Relaxed structures from a DFT study of a vacancy of S next to a vacancy of S in ZnS (F-43m)

They can include metastable forms and reference structures, such as a clean host or a free molecule. Learned potentials proposed many of the starting structures, and made any amorphous part.

The perfect supercell (128 S and 128 Zn atoms), relaxed in HSEsol:
256
Lattice="-10.7294 10.7294 10.7294 10.7294 -10.7294 10.7294 10.7294 10.7294 -10.7294" pbc="T T T"
S 9.388 9.388 -9.388
Zn 10.729 8.047 -8.047
Zn 8.046 10.729 -8.047
S 9.388 6.706 -6.706
S 6.705 9.388 -6.706
Zn 5.364 5.365 -5.364
Zn 10.729 5.365 -5.364
Zn 8.046 8.047 -5.364
Zn 5.364 10.729 -5.364
S 4.023 4.023 -4.023
S 9.388 4.024 -4.023
S 14.752 4.024 -4.023
S 6.705 6.706 -4.023
S 12.07 6.706 -4.023
S 4.023 9.388 -4.023
S 9.388 9.388 -4.023
S 6.705 12.071 -4.023
S 4.023 14.753 -4.023
Zn 5.364 2.682 -2.682
Zn 10.729 2.682 -2.682
Zn 16.093 2.682 -2.682
Zn 2.682 5.365 -2.682
Zn 8.046 5.365 -2.682
Zn 13.411 5.365 -2.682
Zn 5.364 8.047 -2.682
Zn 10.729 8.047 -2.682
Zn 2.682 10.729 -2.682
Zn 8.046 10.729 -2.682
Zn 5.364 13.412 -2.682
Zn 2.682 16.094 -2.682
S 4.023 1.341 -1.341
S 9.388 1.341 -1.341
S 14.752 1.341 -1.341
S 1.341 4.023 -1.341
S 6.705 4.024 -1.341
S 12.07 4.023 -1.341
S 4.023 6.706 -1.341
S 9.388 6.706 -1.341
S 1.341 9.388 -1.341
S 6.705 9.388 -1.341
S 4.023 12.071 -1.341
S 1.341 14.753 -1.341
Zn -0.001 0 0
Zn 5.364 0 0
Zn 10.729 0 0
Zn 16.094 0 0
Zn 2.682 2.682 0
Zn 8.046 2.682 0
Zn 13.411 2.682 0
Zn -0.001 5.365 0
Zn 5.364 5.365 0
Zn 10.729 5.365 0
Zn 2.682 8.047 0
Zn 8.047 8.047 0
Zn -0.001 10.729 0
Zn 5.364 10.729 0
Zn 2.682 13.412 0
Zn -0.001 16.094 0
S 4.023 -1.341 1.341
S 9.388 -1.341 1.341
S 14.752 -1.341 1.341
S 1.341 1.341 1.341
S 6.705 1.341 1.341
S 12.07 1.341 1.341
S 17.435 1.341 1.341
S -1.342 4.023 1.341
S 4.023 4.024 1.341
S 9.388 4.024 1.341
S 14.752 4.024 1.341
S 1.341 6.706 1.341
S 6.705 6.706 1.341
S 12.07 6.706 1.341
S -1.342 9.388 1.341
S 4.023 9.388 1.341
S 9.388 9.388 1.341
S 1.341 12.071 1.342
S 6.705 12.071 1.341
S -1.342 14.753 1.341
S 4.023 14.753 1.341
S 1.341 17.435 1.341
Zn 5.364 -2.682 2.683
Zn 10.729 -2.682 2.683
Zn 16.094 -2.682 2.683
Zn 2.682 0 2.683
Zn 8.046 0 2.683
Zn 13.411 0 2.683
Zn -0.001 2.682 2.683
Zn 5.364 2.682 2.683
Zn 10.729 2.682 2.683
Zn 16.093 2.682 2.683
Zn -2.683 5.365 2.683
Zn 2.682 5.365 2.683
Zn 8.046 5.365 2.683
Zn 13.411 5.365 2.683
Zn -0.001 8.047 2.683
Zn 5.364 8.047 2.683
Zn 10.729 8.047 2.682
Zn -2.683 10.729 2.683
Zn 2.682 10.729 2.683
Zn 8.046 10.729 2.683
Zn -0.001 13.412 2.683
Zn 5.364 13.412 2.683
Zn -2.683 16.094 2.683
Zn 2.682 16.094 2.683
S 4.023 -4.023 4.024
S 9.388 -4.024 4.024
S 14.752 -4.024 4.024
S 1.341 -1.341 4.024
S 6.705 -1.341 4.024
S 12.07 -1.341 4.024
S -1.342 1.341 4.024
S 4.023 1.341 4.024
S 9.388 1.341 4.024
S 14.752 1.341 4.024
S -4.024 4.023 4.024
S 1.341 4.024 4.024
S 6.705 4.024 4.024
S 12.07 4.023 4.024
S -1.342 6.706 4.024
S 4.023 6.706 4.024
S 9.388 6.706 4.024
S -4.024 9.388 4.024
S 1.341 9.388 4.024
S 6.705 9.388 4.024
S -1.342 12.071 4.024
S 4.023 12.071 4.024
S -4.024 14.753 4.024
S 1.341 14.753 4.024
Zn 5.364 -5.365 5.365
Zn 10.729 -5.365 5.365
Zn 2.682 -2.682 5.365
Zn 8.046 -2.682 5.365
Zn 13.411 -2.682 5.365
Zn -0.001 0 5.365
Zn 5.364 0 5.365
Zn 10.729 0 5.365
Zn -2.683 2.682 5.365
Zn 2.682 2.682 5.365
Zn 8.046 2.682 5.365
Zn 13.411 2.682 5.365
Zn -5.365 5.365 5.365
Zn -0.001 5.365 5.365
Zn 5.364 5.365 5.365
Zn 10.729 5.365 5.365
Zn -2.683 8.047 5.365
Zn 2.682 8.047 5.365
Zn 8.047 8.047 5.365
Zn -5.365 10.729 5.365
Zn -0.001 10.729 5.365
Zn 5.364 10.73 5.365
Zn -2.683 13.412 5.365
Zn 2.682 13.412 5.365
S 9.388 -6.706 6.706
S 6.705 -4.024 6.706
S 12.07 -4.024 6.706
S 4.023 -1.341 6.706
S 9.388 -1.341 6.706
S 1.341 1.341 6.706
S 6.705 1.341 6.706
S 12.07 1.341 6.706
S -1.342 4.024 6.706
S 4.023 4.024 6.706
S 9.388 4.024 6.706
S -4.024 6.706 6.706
S 1.341 6.706 6.706
S 6.705 6.706 6.706
S 12.07 6.706 6.706
S -6.706 9.388 6.706
S -1.342 9.388 6.706
S 4.023 9.388 6.706
S 9.388 9.388 6.706
S -4.024 12.071 6.706
S 1.341 12.071 6.706
S 6.705 12.071 6.706
Zn 10.729 -8.047 8.047
Zn 8.046 -5.365 8.047
Zn 5.364 -2.682 8.047
Zn 10.729 -2.682 8.047
Zn 2.682 0 8.047
Zn 8.046 0 8.047
Zn -0.001 2.682 8.047
Zn 5.364 2.682 8.047
Zn 10.729 2.682 8.047
Zn -2.683 5.365 8.047
Zn 2.682 5.365 8.047
Zn 8.047 5.365 8.047
Zn -5.365 8.047 8.047
Zn -0.001 8.047 8.047
Zn 5.364 8.047 8.047
Zn 10.729 8.047 8.047
Zn -8.047 10.729 8.047
Zn -2.683 10.729 8.047
Zn 2.682 10.729 8.047
Zn 8.046 10.729 8.047
S 9.388 -9.388 9.388
S 6.705 -6.706 9.388
S 4.023 -4.024 9.388
S 9.388 -4.024 9.388
S 1.34 -1.341 9.388
S 6.705 -1.341 9.388
S -1.342 1.341 9.388
S 4.023 1.341 9.388
S 9.388 1.341 9.388
S -4.024 4.023 9.389
S 1.341 4.024 9.389
S 6.705 4.024 9.388
S -6.706 6.706 9.388
S -1.342 6.706 9.388
S 4.023 6.706 9.388
S 9.388 6.706 9.388
S -9.389 9.388 9.388
S -4.024 9.388 9.388
S 1.341 9.388 9.388
S 6.705 9.388 9.388
Zn 8.046 -8.047 10.73
Zn 5.364 -5.365 10.73
Zn 2.682 -2.682 10.73
Zn 8.046 -2.682 10.729
Zn -0.001 0 10.73
Zn 5.364 0 10.73
Zn -2.683 2.682 10.73
Zn 2.682 2.682 10.73
Zn 8.046 2.682 10.73
Zn -5.365 5.365 10.73
Zn -0.001 5.365 10.73
Zn 5.364 5.365 10.73
Zn -8.048 8.047 10.73
Zn -2.683 8.047 10.73
Zn 2.682 8.047 10.73
Zn 8.046 8.047 10.73
S 6.705 -4.024 12.071
S 4.023 -1.341 12.071
S 1.34 1.341 12.071
S 6.705 1.341 12.071
S -1.342 4.023 12.071
S 4.023 4.023 12.071
S -4.024 6.706 12.071
S 1.341 6.706 12.071
S 6.705 6.706 12.071
Zn 5.364 -2.682 13.412
Zn 2.682 0 13.412
Zn -0.001 2.682 13.412
Zn 5.364 2.682 13.412
Zn -2.683 5.365 13.412
Zn 2.682 5.365 13.412
S 4.023 -4.024 14.753
S 1.34 -1.341 14.753
S -1.342 1.341 14.753
S 4.023 1.341 14.753
S -4.024 4.023 14.753
S 1.341 4.023 14.753
Zn 2.682 -2.682 16.094
Zn -0.001 0 16.094
Zn -2.683 2.682 16.094
Zn 2.682 2.682 16.094
S 1.341 1.341 17.435

A periodic cell (126 S and 128 Zn atoms, charge +2), relaxed in HSEsol:
254
Lattice="-10.7294 10.7294 10.7294 10.7294 -10.7294 10.7294 10.7294 10.7294 -10.7294" pbc="T T T"
S 9.385 6.712 -6.701
S 6.698 9.388 -6.696
S 9.388 12.044 -6.704
S 6.689 14.729 -6.674
Zn 10.724 5.373 -5.36
Zn 8.04 8.043 -5.355
Zn 13.408 8.045 -5.371
Zn 8.054 13.348 -5.362
Zn 5.35 10.709 -5.345
Zn 10.739 10.706 -5.349
S 14.759 4.032 -4.018
S 6.693 6.706 -4.016
S 12.069 6.713 -4.022
S 9.385 9.386 -4.016
S 6.698 12.061 -4.013
S 4.024 14.751 -4.02
Zn 10.729 2.701 -2.677
Zn 2.687 5.366 -2.687
Zn 8.041 5.364 -2.684
Zn 13.403 5.366 -2.691
Zn 5.348 8.042 -2.669
Zn 10.728 8.045 -2.675
Zn 8.038 10.711 -2.671
Zn 5.357 13.404 -2.673
S 14.756 1.344 -1.34
S 4.025 1.351 -1.344
S 9.398 1.366 -1.317
S 1.332 4.045 -1.331
S 6.692 4.031 -1.338
S 12.076 4.034 -1.335
S 3.988 6.716 -1.32
S 9.385 6.704 -1.343
S 6.693 9.382 -1.333
S 4.014 12.066 -1.336
S 9.375 12.052 -1.322
S 6.7 14.747 -1.334
S 4.016 17.425 -1.334
Zn 18.784 2.627 -0.054
Zn 5.362 0.014 0.004
Zn 10.732 0.008 0.015
Zn 2.684 2.696 -0.004
Zn 8.037 2.705 0.013
Zn 13.406 2.679 -0.005
Zn 16.041 5.34 -0.046
Zn 0.036 5.423 0.001
Zn 5.348 5.373 0.003
Zn 10.725 5.371 0.001
Zn 2.644 8.043 0.023
Zn 8.045 8.042 0
Zn 5.354 10.723 0.008
Zn 10.73 10.717 0.016
Zn 2.679 13.415 -0.004
Zn 8.04 13.404 0.018
Zn 5.359 16.089 0.015
Zn 2.677 18.779 0.003
Zn 0.014 21.442 -0.013
Zn -0.062 10.736 0.085
S 9.388 -1.333 1.349
S 14.759 -1.336 1.346
S 1.347 1.338 1.331
S 12.076 1.349 1.349
S 17.441 1.344 1.341
S 6.686 1.367 1.345
S -1.298 3.99 1.301
S 9.388 4.035 1.347
S 6.698 6.707 1.341
S 12.073 6.712 1.342
S 3.999 9.39 1.348
S 9.385 9.379 1.347
S 6.696 12.063 1.347
S 4.015 14.748 1.346
S -1.339 14.759 1.338
S 1.338 17.439 1.34
S 14.759 4.023 1.351
S 3.956 4.085 1.355
S 1.144 6.884 1.41
S 1.337 12.075 1.357
Zn -0.128 8.893 2.067
Zn -2.317 10.586 2.48
Zn 2.607 5.496 2.65
Zn 5.363 -2.68 2.681
Zn 16.096 -2.686 2.684
Zn 2.684 -0.01 2.675
Zn 8.038 0.02 2.677
Zn 13.405 -0.009 2.681
Zn 18.768 -0.028 2.675
Zn -0.002 2.622 2.691
Zn 16.054 2.629 2.685
Zn 5.335 2.726 2.668
Zn 10.727 2.692 2.682
Zn 8.043 5.374 2.684
Zn 13.396 5.365 2.679
Zn 10.725 8.044 2.691
Zn 5.369 8.062 2.671
Zn 2.686 10.738 2.712
Zn 8.046 10.725 2.684
Zn 0.014 13.447 2.69
Zn 5.36 13.409 2.684
Zn -2.674 16.103 2.681
Zn 2.682 16.104 2.681
Zn -0.006 18.775 2.681
S -3.895 9.404 3.91
S 4.025 -4.018 4.022
S 1.341 -1.341 4.019
S 6.708 -1.337 4.015
S 12.069 -1.346 4.022
S 4.029 1.34 4.005
S 14.738 1.326 4.044
S 9.384 1.353 4.018
S 1.346 4.024 3.985
S 6.693 4.034 4.02
S 12.073 4.027 4.029
S 4.009 6.724 4.009
S 9.389 6.701 4.03
S 1.242 9.379 3.961
S 6.701 9.388 4.026
S -1.321 12.065 3.991
S 4.019 12.075 4.036
S 9.391 12.065 4.019
S -4.011 14.747 4.014
S 6.704 14.749 4.022
S 1.348 14.77 4.034
Zn 8.049 -2.684 5.342
Zn 10.73 0.01 5.345
Zn 2.657 8.073 5.294
Zn 0.035 10.785 5.342
Zn -2.674 13.407 5.344
Zn 13.415 -2.686 5.358
Zn 5.374 0.004 5.353
Zn 2.716 2.657 5.355
Zn 8.043 2.695 5.356
Zn 13.398 2.68 5.375
Zn 5.357 5.375 5.356
Zn 10.725 5.36 5.374
Zn 16.049 5.377 5.366
Zn 8.045 8.045 5.362
Zn 5.361 10.726 5.367
Zn 2.685 13.426 5.372
Zn 8.044 13.4 5.352
Zn -5.358 16.089 5.359
Zn 5.362 16.092 5.353
Zn 0.327 5.029 5.707
Zn -2.986 8.383 5.688
S 6.708 -4.021 6.696
S 12.071 -4.022 6.705
S 4.018 -1.327 6.692
S 9.385 -1.336 6.685
S 14.726 -1.345 6.73
S 6.704 1.348 6.702
S 12.059 1.336 6.713
S 1.343 1.351 6.704
S -1.373 3.996 6.737
S 4.015 4.03 6.702
S 9.386 4.013 6.718
S -4.027 6.686 6.723
S 1.353 6.74 6.724
S 6.697 6.706 6.701
S 12.077 6.707 6.704
S -6.656 9.394 6.67
S -1.298 9.425 6.733
S 3.988 9.382 6.682
S 9.393 9.384 6.696
S -4.005 12.063 6.695
S 1.347 12.085 6.72
S 6.704 12.068 6.704
S -1.346 14.748 6.699
S -6.701 14.752 6.703
Zn 8.042 -5.398 7.994
Zn 5.344 -2.681 8.005
Zn 10.747 -2.646 8.009
Zn 8.066 0.014 8.015
Zn 5.368 2.688 8.048
Zn 8.045 5.368 8.044
Zn 10.731 8.049 8.043
Zn 5.353 8.054 8.028
Zn -8.022 10.732 8.028
Zn 2.685 10.733 8.049
Zn 8.045 10.715 8.029
Zn -5.359 13.413 8.041
Zn 5.361 13.405 8.039
Zn 2.689 0.004 8.055
Zn 13.383 0.001 8.071
Zn 0.005 2.635 8.1
Zn 10.725 2.669 8.063
Zn -2.674 5.371 8.111
Zn 2.721 5.371 8.086
Zn 13.4 5.361 8.05
Zn -0.008 8.046 8.106
Zn -5.396 8.055 8.087
Zn -2.673 10.774 8.094
S 9.409 -4.037 9.34
S 6.715 -6.704 9.388
S 4.021 -4.007 9.378
S 1.344 -1.335 9.389
S 6.697 -1.319 9.366
S 12.009 -1.325 9.439
S 4.041 1.338 9.396
S 9.38 1.309 9.422
S 1.348 4.023 9.389
S 6.71 4.02 9.39
S 12.063 4.02 9.391
S -1.338 6.706 9.42
S 4.038 6.716 9.404
S 9.388 6.71 9.38
S -9.368 9.389 9.368
S -4.019 9.394 9.389
S 1.346 9.394 9.4
S 6.698 9.389 9.376
Zn 7.859 -2.888 10.473
Zn 2.674 -2.676 10.731
Zn 2.698 2.68 10.738
Zn 8.043 2.688 10.736
Zn 5.379 5.361 10.74
Zn 10.725 5.374 10.726
Zn 2.687 8.049 10.745
Zn 8.042 8.047 10.717
Zn 5.364 10.723 10.723
Zn 5.379 0.021 10.756
Zn 0.015 5.352 10.756
Zn -2.691 8.059 10.755
S 6.7 -4.007 12.075
S 4.036 -1.34 12.07
S 6.832 1.236 12.088
S 1.346 1.341 12.067
S -1.34 4.016 12.074
S 4.07 3.986 12.077
S -4.026 6.703 12.074
S 1.359 6.694 12.079
S 6.712 6.712 12.071
S -6.702 9.388 12.063
S 9.389 9.387 12.059
Zn 7.736 -5.74 13.075
Zn 5.339 -2.651 13.446
Zn 2.678 0 13.409
Zn 5.447 2.628 13.394
Zn 0.005 2.677 13.415
Zn 2.715 5.341 13.409
Zn -2.683 5.359 13.413
Zn 0.004 8.041 13.409
S 4.023 -4.013 14.749
S 4.05 1.334 14.727
S 1.356 4.015 14.747
S -1.337 6.699 14.747
S 1.346 -1.339 14.752
S 4.03 6.701 14.752
Zn 5.408 0.021 16.039
Zn 2.674 -2.669 16.103
Zn 0.002 0.003 16.094
Zn 2.703 2.678 16.083
Zn 0.012 5.362 16.08
S 1.36 1.342 17.426
S -1.328 4.009 17.417
Zn 0.018 2.684 18.768
S -1.322 1.321 20.091

A periodic cell (126 S and 128 Zn atoms), relaxed in HSEsol:
254
Lattice="-10.7294 10.7294 10.7294 10.7294 -10.7294 10.7294 10.7294 10.7294 -10.7294" pbc="T T T"
S 6.733 9.358 -6.73
S 12.059 9.378 -6.706
S 9.384 12.061 -6.712
Zn 8.076 7.963 -5.438
Zn 13.405 8.04 -5.364
Zn 5.381 10.703 -5.383
Zn 10.724 10.722 -5.361
Zn 8.04 13.403 -5.364
S 9.373 9.352 -4.056
S 6.715 6.701 -4.032
S 12.056 6.693 -4.036
S 4.022 9.397 -4.023
S 6.69 12.066 -4.023
Zn 5.357 2.684 -2.68
Zn 10.727 2.684 -2.685
Zn 8.051 5.359 -2.685
Zn 13.405 5.36 -2.692
Zn 5.371 8.049 -2.693
Zn 10.725 8.044 -2.691
Zn 2.675 10.742 -2.676
Zn 8.042 10.709 -2.703
Zn 5.342 13.409 -2.672
S 17.421 4.021 -1.356
S 9.379 12.061 -1.352
S 4.013 1.338 -1.339
S 9.393 1.336 -1.336
S 6.702 4.025 -1.337
S 12.082 4.01 -1.336
S 4.02 6.718 -1.342
S 9.383 6.71 -1.336
S 6.679 9.41 -1.337
S 3.947 12.133 -1.315
S 6.698 14.751 -1.34
S 4.008 17.44 -1.338
Zn 0.012 0.018 0.009
Zn 5.362 0 0
Zn 2.681 2.691 0
Zn 8.048 2.68 -0.002
Zn 13.434 2.658 -0.005
Zn 5.36 5.373 -0.003
Zn 10.736 5.364 -0.006
Zn 16.091 5.365 -0.003
Zn 2.674 8.061 0.001
Zn 8.033 8.061 -0.007
Zn 5.318 10.767 -0.007
Zn 8.044 13.409 -0.002
Zn 2.556 13.51 0.007
Zn 5.356 16.101 -0.003
S 6.706 1.34 1.343
S 12.097 1.319 1.346
S 17.444 1.332 1.333
S -1.343 4.026 1.344
S 4.024 4.029 1.344
S 9.393 4.021 1.341
S 14.756 4.018 1.341
S 1.339 6.709 1.343
S 6.689 6.725 1.343
S 12.076 6.709 1.337
S -1.346 9.395 1.348
S 3.976 9.437 1.35
S 9.381 9.397 1.337
S 6.691 12.078 1.34
S 3.995 14.771 1.327
S 1.254 17.432 1.259
S 4.023 -1.335 1.354
S 1.347 1.354 1.353
S 1.206 12.195 1.361
Zn -2.428 15.683 2.446
Zn -0.394 13.632 2.467
Zn 2.593 16.082 2.632
Zn 5.352 -2.693 2.694
Zn 10.735 -2.682 2.691
Zn 2.676 0.001 2.698
Zn 8.043 -0.01 2.681
Zn 13.456 -0.039 2.671
Zn 18.789 -0.022 2.657
Zn 0 2.69 2.696
Zn 5.36 2.68 2.681
Zn 10.743 2.673 2.674
Zn 16.097 2.671 2.68
Zn -2.688 5.365 2.689
Zn 2.677 5.367 2.685
Zn 8.039 5.37 2.666
Zn 13.412 5.361 2.68
Zn -0.007 8.053 2.683
Zn 5.337 8.08 2.672
Zn 10.727 8.052 2.668
Zn -2.702 10.725 2.704
Zn 8.038 10.737 2.681
Zn 2.595 10.816 2.655
Zn 5.34 13.427 2.669
Zn -0.005 18.755 2.684
S 1.21 14.729 3.908
S -1.362 17.318 3.907
S 9.383 -4.01 4.036
S 6.7 -1.342 4.032
S 12.083 -1.339 4.028
S 4.029 1.343 4.038
S 9.398 1.332 4.017
S 14.757 1.331 4.027
S 1.356 4.022 4.043
S 6.707 4.026 4.021
S 12.068 4.024 4.028
S 17.425 4.022 4.029
S -1.34 6.703 4.029
S 4.021 6.716 4.026
S 9.383 6.709 4.011
S 14.725 6.706 4.046
S -4.036 9.373 4.037
S 1.335 9.405 4.017
S 6.698 9.393 4.03
S 12.058 9.383 4.03
S -1.361 12.093 4.003
S 3.996 12.088 4.009
S 9.387 12.052 4.044
S -3.981 14.742 3.99
S 6.694 14.752 4.021
S 3.971 17.415 3.99
Zn 13.449 -2.691 5.339
Zn 8.049 2.665 5.343
Zn -0.013 10.758 5.341
Zn 2.597 13.437 5.288
Zn -5.324 16.083 5.33
Zn -0.012 16.09 5.332
Zn 5.332 16.096 5.347
Zn 10.734 -5.357 5.364
Zn 8.049 -2.661 5.391
Zn 5.374 0.007 5.385
Zn 10.738 0.002 5.382
Zn 2.704 2.686 5.394
Zn 13.406 2.674 5.372
Zn 0.003 5.366 5.373
Zn 5.35 5.36 5.355
Zn 10.739 5.391 5.353
Zn 16.08 5.363 5.375
Zn -2.682 8.044 5.374
Zn 13.374 8.045 5.397
Zn 2.676 8.064 5.363
Zn 8.058 8.055 5.354
Zn -5.373 10.723 5.373
Zn 5.342 10.746 5.354
Zn 10.723 10.701 5.398
Zn -2.698 13.395 5.37
Zn 8.039 13.413 5.365
S 9.384 -6.7 6.7
S 6.688 -4.024 6.695
S 12.083 -4.01 6.694
S 4.022 -1.342 6.707
S 9.38 -1.303 6.744
S 1.343 1.339 6.71
S 6.726 1.354 6.728
S 12.047 1.37 6.737
S -1.343 4.018 6.705
S 9.405 4.02 6.689
S 14.726 4.031 6.722
S -4.028 6.701 6.712
S 1.353 6.706 6.712
S 6.713 6.709 6.713
S -1.335 9.395 6.701
S 4.037 9.383 6.715
S -4.034 12.061 6.72
S 1.338 12.076 6.697
S 6.701 12.062 6.708
S -1.344 14.748 6.704
S 3.981 14.739 6.668
S -6.692 14.761 6.69
S 4.07 4.015 6.751
S 12.002 6.729 6.763
S 9.387 9.335 6.764
Zn 7.871 5.162 7.898
Zn 10.723 -8.039 8.048
Zn 8.036 -5.36 8.039
Zn 13.421 -5.358 8.035
Zn 10.733 -2.674 8.047
Zn -2.684 5.359 8.05
Zn 0.003 8.051 8.047
Zn 2.684 10.736 8.041
Zn 5.339 13.413 8.026
Zn 5.372 -2.673 8.053
Zn 2.693 0.007 8.054
Zn 8.074 0.07 8.131
Zn 0 2.68 8.051
Zn 5.432 2.685 8.126
Zn 10.719 2.707 8.114
Zn 2.694 5.363 8.057
Zn 13.375 5.363 8.062
Zn -5.371 8.042 8.054
Zn 5.373 8.054 8.076
Zn -2.681 10.724 8.051
Zn 8.039 10.723 8.056
Zn 10.608 7.976 8.212
S 9.387 -9.385 9.387
S 12.074 -6.698 9.381
S 4.022 -4.024 9.381
S 9.384 -4.022 9.382
S 1.341 -1.34 9.382
S 6.715 -1.33 9.398
S 12.057 -1.322 9.398
S 4.04 1.348 9.406
S 1.344 4.022 9.393
S 11.903 4.198 9.441
S -1.339 6.703 9.389
S 4.052 6.689 9.404
S 6.817 9.285 9.412
S -4.026 9.384 9.393
S 1.356 9.382 9.391
S 12.056 9.385 9.396
S 4.061 12.031 9.395
S 9.36 1.457 9.512
S 6.842 3.986 9.524
Zn 10.593 6.131 10.141
Zn 8.321 7.879 10.605
Zn 8.043 -8.04 10.723
Zn 10.727 -5.361 10.726
Zn 2.691 -2.673 10.726
Zn 8.05 -2.681 10.74
Zn 0.001 0.005 10.724
Zn 10.718 0.033 10.736
Zn 2.694 2.694 10.744
Zn 0 5.363 10.737
Zn 5.423 5.371 10.74
Zn -2.683 8.042 10.733
Zn 2.699 8.038 10.735
Zn 0.009 10.723 10.731
Zn 5.43 10.666 10.72
Zn 5.403 0.027 10.751
Zn -8.048 8.06 10.752
Zn 8.335 2.904 11.178
S 6.937 6.583 12.01
S 9.413 9.368 12.041
S 6.697 -4.024 12.077
S 4.033 -1.33 12.072
S 1.342 1.343 12.073
S 6.744 1.375 12.086
S -1.343 4.018 12.079
S 4.055 4.029 12.071
S -4.028 6.705 12.076
S 1.347 6.704 12.076
S 4.093 9.33 12.071
S -1.337 9.384 12.072
Zn 5.513 7.949 13.338
Zn 5.347 -2.689 13.425
Zn 2.679 -0.004 13.417
Zn -0.002 2.674 13.426
Zn 5.376 2.666 13.434
Zn -2.684 5.368 13.421
Zn 2.702 5.361 13.408
S 4.078 6.705 14.713
S 4.014 1.335 14.762
S 1.345 4.029 14.751
Zn 2.68 2.685 16.098
S 4.011 -1.348 17.444
S 1.332 1.341 17.439
Zn 2.67 -0.005 18.776
